Relaxed crystal structures

TeSe2O6 (P21/c), relaxed in HSE06:
{"group": "P2_1/c", "cell": {"a": 5.012, "b": 8.907, "c": 7.298, "beta": 110.96}, "sites": [["Te", "2a", 0, 0, 0], ["Se", "4e", 0.351, 0.1458, 0.6818], ["O", "4e", 0.097, 0.0556, 0.7429], ["O", "4e", 0.2533, 0.1715, 0.187], ["O", "4e", 0.3666, 0.6468, 0.6015]]}

Na6O2Te (Pbam), relaxed in HSE06:
{"group": "Pbam", "cell": {"a": 7.072, "b": 11.462, "c": 4.576}, "sites": [["Na", "4g", 0.1075, 0.1872, 0], ["Na", "4g", 0.1889, 0.463, 0], ["Na", "4h", 0.0984, 0.6628, 0.5], ["O", "4g", 0.0709, 0.6524, 0], ["Te", "2b", 0, 0, 0.5]]}

Li6O2Te (Pbam), relaxed in HSE06:
{"group": "Pbam", "cell": {"a": 5.98, "b": 9.872, "c": 3.969}, "sites": [["Li", "4g", 0.1346, 0.1985, 0], ["Li", "4g", 0.1822, 0.4726, 0], ["Li", "4h", 0.0713, 0.6615, 0.5], ["O", "4g", 0.052, 0.652, 0], ["Te", "2b", 0, 0, 0.5]]}

Li6O2Te (Fm-3m), relaxed in HSE06:
{"group": "Fm-3m", "cell": {"a": 7.955}, "sites": [["Te", "4a", 0, 0, 0], ["O", "8c", 0.25, 0.25, 0.25], ["Li", "24d", 0, 0.25, 0.25]]}

Li6TeS2 (Immm), relaxed in HSE06:
{"group": "Immm", "cell": {"a": 4.211, "b": 12.531, "c": 5.987}, "sites": [["Te", "2a", 0, 0, 0], ["S", "4g", 0, 0.3308, 0], ["Li", "4j", 0.5, 0, 0.2781], ["Li", "8l", 0, 0.1773, 0.2642]]}

K6TeS2 (Immm), relaxed in HSE06:
{"group": "Immm", "cell": {"a": 5.434, "b": 16.204, "c": 7.714}, "sites": [["Te", "2a", 0, 0, 0], ["S", "4g", 0, 0.3311, 0], ["K", "4j", 0.5, 0, 0.2721], ["K", "8l", 0, 0.1751, 0.2611]]}

Li6O2Te (P-31m), relaxed in HSE06:
{"group": "P-31m", "cell": {"a": 5.229, "c": 5.569}, "sites": [["Te", "1a", 0, 0, 0], ["O", "2d", "1/3", "2/3", 0.5], ["Li", "6k", 0.4082, 0, 0.321]]}

Li6TeS2 (I4/mmm), relaxed in HSE06:
{"group": "I4/mmm", "cell": {"a": 4.179, "c": 18.056}, "sites": [["Te", "2a", 0, 0, 0], ["S", "4e", 0, 0, 0.3271], ["Li", "8g", 0, 0.5, 0.0951], ["Li", "4d", 0, 0.5, 0.25]]}

Li6O2Te (Pmmn), relaxed in HSE06:
{"group": "Pmmn", "origin": 2, "cell": {"a": 5.893, "b": 7.492, "c": 6.118}, "sites": [["Te", "2a", 0.25, 0.25, 0.4772], ["O", "4c", 0, 0, 0], ["Li", "4f", 1.0197, 0.25, 0.0682], ["Li", "4e", 0.25, 0.9765, 0.1958], ["Li", "4e", 0.25, 0.0219, 0.8078]]}

Li6O2Te (Fmmm), no spin, relaxed in HSE06:
{"group": "Fmmm", "cell": {"a": 5.851, "b": 7.405, "c": 12.071}, "sites": [["Li", "8i", 0, 0, 0.2296], ["Li", "16j", 0.25, 0.25, 0.1466], ["O", "8c", 0, 0.25, 0.25], ["Te", "4a", 0, 0, 0]]}

Li6TeS2 (P3112), relaxed in HSE06:
{"group": "P3_112", "cell": {"a": 7.282, "c": 10.322}, "sites": [["Te", "3a", 0.1103, 0.8897, "1/3"], ["S", "3a", 0.4425, 0.5575, "1/3"], ["S", "3a", 0.7732, 0.2268, "1/3"], ["Li", "6c", 0.1101, 0.8615, 0.5939], ["Li", "6c", 0.4568, 0.5674, 0.5766], ["Li", "6c", 0.7576, 0.2222, 0.5791]]}

Li6TeS2 (P-31m), relaxed in HSE06:
{"group": "P-31m", "cell": {"a": 6.503, "c": 5.177}, "sites": [["Te", "1a", 0, 0, 0], ["S", "2d", "1/3", "2/3", 0.5], ["Li", "6k", 0.3549, 0, 0.2959]]}
